Relaxed surfaces of Y8S7As9 (Pm)

Miller indices refer to the conventional cell with roughly a = 7.8 Å, b = 7.6 Å, c = 8.4 Å, beta = 90.8°. A slab's termination, or an adsorbate's site, needn't be the most stable one. Unless it was free, the lattice is the bulk crystal's, which may come from another functional.

A (001) slab (18 As, 14 S and 16 Y atoms), relaxed in RPBE with the first 16 atoms held:
48
Lattice="7.8316 0 0 0 15.5061 0 0 0 21.7673" pbc="T T F"
As 0.772 0 10.936
As 4.718 0 10.933
As 3.025 1.945 10.858
As 6.929 1.939 10.893
As 3.025 5.808 10.858
As 6.929 5.814 10.893
As 0.772 7.753 10.936
As 4.718 7.753 10.933
As 3.025 9.698 10.858
As 6.929 9.692 10.893
As 3.025 13.561 10.858
As 6.929 13.567 10.893
As 0.784 3.877 10.962
As 4.703 3.877 10.96
As 0.784 11.63 10.962
As 4.703 11.63 10.96
S 6.832 0 7.63
S 2.916 3.877 7.631
S 6.831 3.877 7.573
S 6.832 7.753 7.63
S 2.916 11.63 7.631
S 6.831 11.63 7.573
As 2.915 0 7.67
As 2.915 7.753 7.67
Y 0.92 1.98 8.43
Y 4.921 1.976 8.434
Y 0.92 5.773 8.43
Y 4.921 5.777 8.434
Y 0.92 9.733 8.43
Y 4.921 9.729 8.434
Y 0.92 13.526 8.43
Y 4.921 13.53 8.434
Y 2.851 0 13.359
Y 6.765 0 13.405
Y 2.846 3.877 13.405
Y 6.766 3.877 13.398
Y 2.851 7.753 13.359
Y 6.765 7.753 13.405
Y 2.846 11.63 13.405
Y 6.766 11.63 13.398
S 0.9 1.936 14.196
S 4.811 1.937 14.194
S 0.9 5.817 14.196
S 4.811 5.816 14.194
S 0.9 9.689 14.196
S 4.811 9.69 14.194
S 0.9 13.57 14.196
S 4.811 13.569 14.194

A (001) slab with H added as an adsorbate (18 As, 1 H, 14 S and 16 Y atoms, net moment 1 μB), relaxed in RPBE with the first 32 atoms held:
49
Lattice="7.8316 0 0 0 15.5061 0 0 0 21.7673" pbc="T T F"
S 0.9 1.936 6.321
S 4.811 1.937 6.323
S 0.9 5.817 6.321
S 4.811 5.816 6.323
S 0.9 9.689 6.321
S 4.811 9.69 6.323
S 0.9 13.57 6.321
S 4.811 13.569 6.323
Y 6.765 0 7.112
Y 2.846 3.877 7.112
Y 6.766 3.877 7.12
Y 6.765 7.753 7.112
Y 2.846 11.63 7.112
Y 6.766 11.63 7.12
Y 2.851 0 7.158
Y 2.851 7.753 7.158
As 0.772 0 9.581
As 4.718 0 9.584
As 6.929 1.939 9.625
As 0.784 3.877 9.555
As 4.703 3.877 9.557
As 6.929 5.814 9.625
As 0.772 7.753 9.581
As 4.718 7.753 9.584
As 6.929 9.692 9.625
As 0.784 11.63 9.555
As 4.703 11.63 9.557
As 6.929 13.567 9.625
As 3.025 1.945 9.66
As 3.025 5.808 9.66
As 3.025 9.698 9.66
As 3.025 13.561 9.66
Y 0.913 1.982 12.087
Y 4.92 1.981 12.085
Y 0.916 5.775 12.087
Y 4.914 5.777 12.083
Y 0.916 9.732 12.087
Y 4.914 9.729 12.083
Y 0.913 13.524 12.087
Y 4.92 13.526 12.085
S 6.828 0 12.882
S 2.91 3.878 12.884
S 6.827 3.871 12.944
As 2.91 7.753 12.851
S 6.825 7.753 12.887
S 2.91 11.628 12.884
S 6.827 11.635 12.944
As 2.915 0 12.986
H 2.91 0 14.518

A (001) slab with OH added as an adsorbate (18 As, 1 H, 1 O, 14 S and 16 Y atoms, net moment 0.9 μB), relaxed in RPBE with the first 32 atoms held:
50
Lattice="7.8316 0 0 0 15.5061 0 0 0 21.7673" pbc="T T F"
S 0.9 1.936 6.321
S 4.811 1.937 6.323
S 0.9 5.817 6.321
S 4.811 5.816 6.323
S 0.9 9.689 6.321
S 4.811 9.69 6.323
S 0.9 13.57 6.321
S 4.811 13.569 6.323
Y 6.765 0 7.112
Y 2.846 3.877 7.112
Y 6.766 3.877 7.12
Y 6.765 7.753 7.112
Y 2.846 11.63 7.112
Y 6.766 11.63 7.12
Y 2.851 0 7.158
Y 2.851 7.753 7.158
As 0.772 0 9.581
As 4.718 0 9.584
As 6.929 1.939 9.625
As 0.784 3.877 9.555
As 4.703 3.877 9.557
As 6.929 5.814 9.625
As 0.772 7.753 9.581
As 4.718 7.753 9.584
As 6.929 9.692 9.625
As 0.784 11.63 9.555
As 4.703 11.63 9.557
As 6.929 13.567 9.625
As 3.025 1.945 9.66
As 3.025 5.808 9.66
As 3.025 9.698 9.66
As 3.025 13.561 9.66
Y 0.911 1.948 12.079
Y 4.928 1.958 12.071
Y 1.092 5.687 12.089
Y 4.813 5.75 12.08
Y 1.093 9.819 12.089
Y 4.813 9.756 12.081
Y 4.928 13.548 12.071
Y 0.911 13.558 12.079
O 5.661 7.754 12.797
As 2.918 0 12.866
S 6.831 0 12.894
S 2.929 3.828 12.898
S 6.829 3.931 12.915
S 6.829 11.575 12.915
S 2.928 11.679 12.899
As 2.983 7.753 13.436
H 6.19 7.754 13.616
S 0.705 7.753 13.793

A (001) slab (18 As, 14 S and 16 Y atoms), relaxed in RPBE with the first 32 atoms held:
48
Lattice="7.8316 0 0 0 15.5061 0 0 0 21.7673" pbc="T T F"
S 0.9 1.936 6.321
S 4.811 1.937 6.323
S 0.9 5.817 6.321
S 4.811 5.816 6.323
S 0.9 9.689 6.321
S 4.811 9.69 6.323
S 0.9 13.57 6.321
S 4.811 13.569 6.323
Y 6.765 0 7.112
Y 2.846 3.877 7.112
Y 6.766 3.877 7.12
Y 6.765 7.753 7.112
Y 2.846 11.63 7.112
Y 6.766 11.63 7.12
Y 2.851 0 7.158
Y 2.851 7.753 7.158
As 0.772 0 9.581
As 4.718 0 9.584
As 6.929 1.939 9.625
As 0.784 3.877 9.555
As 4.703 3.877 9.557
As 6.929 5.814 9.625
As 0.772 7.753 9.581
As 4.718 7.753 9.584
As 6.929 9.692 9.625
As 0.784 11.63 9.555
As 4.703 11.63 9.557
As 6.929 13.567 9.625
As 3.025 1.945 9.66
As 3.025 5.808 9.66
As 3.025 9.698 9.66
As 3.025 13.561 9.66
Y 4.808 5.513 12.032
Y 1.108 5.689 12.046
Y 1.108 9.817 12.046
Y 4.807 9.993 12.032
Y 0.937 1.893 12.086
Y 4.892 1.863 12.089
Y 0.937 13.613 12.086
Y 4.892 13.644 12.089
S 6.832 0 12.898
S 2.924 3.824 12.901
S 6.838 3.926 12.936
As 3.104 7.753 12.863
S 6.838 11.58 12.936
S 2.924 11.683 12.902
As 2.906 0 13.004
S 1 7.753 13.872
